Relaxed structures: Fm-3m VN(100) on Fm-3m LaTe(100)

5 cells of VN(100) on 2 of LaTe(100), with [031] along [001]; the film is strained by −0.2% and −0.2% in the plane and +0.4% along its normal. The learned potential PET-MAD placed the film on the substrate, for up to three pairs of terminations. DFT then relaxed up to 6 Å on each side of the interface, with the rest of the substrate held and the rest of the film rigid, and the same atoms of each slab alone.

The interface (8 La, 30 N, 8 Te and 30 V atoms), relaxed in r2SCAN+rVV10:
76
Lattice="4.5725 4.5725 0 -4.5725 4.5725 0 0 0 38.4" pbc="T T F"
Te -4.557 4.565 7.558
Te 0.015 4.565 7.558
La -2.271 2.28 7.971
La -2.271 6.853 7.971
La -4.565 4.566 10.891
La 0.008 4.566 10.891
Te -2.278 2.281 11.046
Te -2.278 6.853 11.046
La -2.269 2.295 14.192
La -2.269 6.856 14.188
Te -4.56 4.576 14.323
Te 0.024 4.574 14.323
Te -2.231 6.835 17.332
Te -2.282 2.327 17.374
La -0.023 0.062 18.139
La 0.075 4.522 18.128
N -0.271 3.404 20.419
N -3.11 4.277 20.376
N 3.471 5.164 20.424
N 0.616 5.963 20.356
N -2.068 7.028 20.543
V -2.197 2.433 20.657
V 1.686 4.277 20.746
V 0.719 1.609 20.764
V -1.316 5.21 20.787
V -0.219 7.731 20.774
V -0.226 3.359 22.512
V -3.002 4.245 22.514
V 3.395 5.173 22.534
V 0.714 6.104 22.523
N -2.054 2.45 22.61
N 0.645 1.509 22.669
V 2.466 2.47 22.678
N 1.563 4.284 22.671
N -1.158 5.179 22.676
N -0.252 7.928 22.682
N -0.227 3.298 24.663
N -2.967 4.263 24.662
N 3.322 5.183 24.663
N 0.669 6.148 24.661
N -2.102 6.993 24.732
V 0.587 1.369 24.809
V -2.028 2.509 24.792
V 1.457 4.288 24.805
V -1.085 5.149 24.797
V -0.285 7.997 24.79
N 0.657 1.522 26.754
N -2.086 2.436 26.754
V -0.257 3.351 26.754
V -3.001 4.265 26.754
N 1.572 4.265 26.754
N -1.171 5.18 26.754
V 3.401 5.18 26.754
V 0.657 6.094 26.754
V -2.086 7.009 26.754
N -0.257 7.923 26.754
N -0.251 3.35 28.789
N -2.995 4.265 28.789
N 3.407 5.179 28.789
N 0.663 6.094 28.789
N -2.08 7.008 28.789
V 0.661 1.522 28.903
V -2.082 2.436 28.903
V 1.576 4.265 28.903
V -1.168 5.18 28.903
V -0.253 7.923 28.903
V -0.258 3.349 30.706
V -3.002 4.263 30.706
V 3.4 5.178 30.706
V 0.656 6.092 30.706
V -2.087 7.007 30.706
N 0.661 1.521 30.957
N -2.082 2.436 30.957
N 1.576 4.265 30.957
N -1.167 5.179 30.957
N -0.253 7.923 30.957

The strained slab of Fm-3m VN(100) alone (30 N and 30 V atoms), relaxed in r2SCAN+rVV10:
60
Lattice="4.5725 4.5725 0 -4.5725 4.5725 0 0 0 24" pbc="T T F"
N -0.591 0.653 6.736
N 0.294 3.466 6.729
N 1.253 6.17 6.728
N -1.561 7.065 6.697
N -2.45 4.332 6.827
V 1.172 1.648 7.018
V -1.453 2.486 7.021
V 2.143 4.327 6.996
V -0.585 5.305 7.008
V 0.254 7.924 7.001
V -0.603 0.744 8.832
V 0.26 3.336 8.842
V -2.392 4.3 8.816
V 1.109 6.206 8.799
V -1.451 7.081 8.805
N 1.274 1.582 8.941
N 2.116 4.337 8.896
N -0.608 5.209 8.95
N 0.308 8.059 8.932
N -1.589 2.476 8.964
N 1.173 6.138 10.942
N -1.528 7.128 10.936
N -0.564 0.657 10.953
N 0.289 3.411 10.973
N -2.442 4.287 10.975
V 1.304 1.589 11.067
V -1.537 2.401 11.078
V 2.144 4.426 11.059
V -0.73 5.276 11.081
V 0.335 7.948 11.075
V -0.616 0.669 13.032
N 1.213 1.584 13.032
N -1.531 2.498 13.032
V 0.298 3.413 13.032
V -2.445 4.327 13.032
N 2.127 4.327 13.032
N -0.616 5.242 13.032
V 1.213 6.157 13.032
V -1.531 7.071 13.032
N 0.298 7.986 13.032
N -0.611 0.669 15.068
N 0.304 3.413 15.068
N -2.44 4.327 15.068
N 1.218 6.156 15.068
N -1.525 7.071 15.068
V 1.216 1.584 15.181
V -1.527 2.498 15.181
V 2.131 4.327 15.181
V -0.613 5.242 15.181
V 0.302 7.985 15.181
V -0.618 0.667 16.985
V 0.297 3.411 16.985
V -2.447 4.325 16.985
V 1.211 6.154 16.985
V -1.532 7.069 16.985
N 1.217 1.583 17.236
N -1.527 2.498 17.236
N 2.131 4.327 17.236
N -0.612 5.242 17.236
N 0.302 7.985 17.236
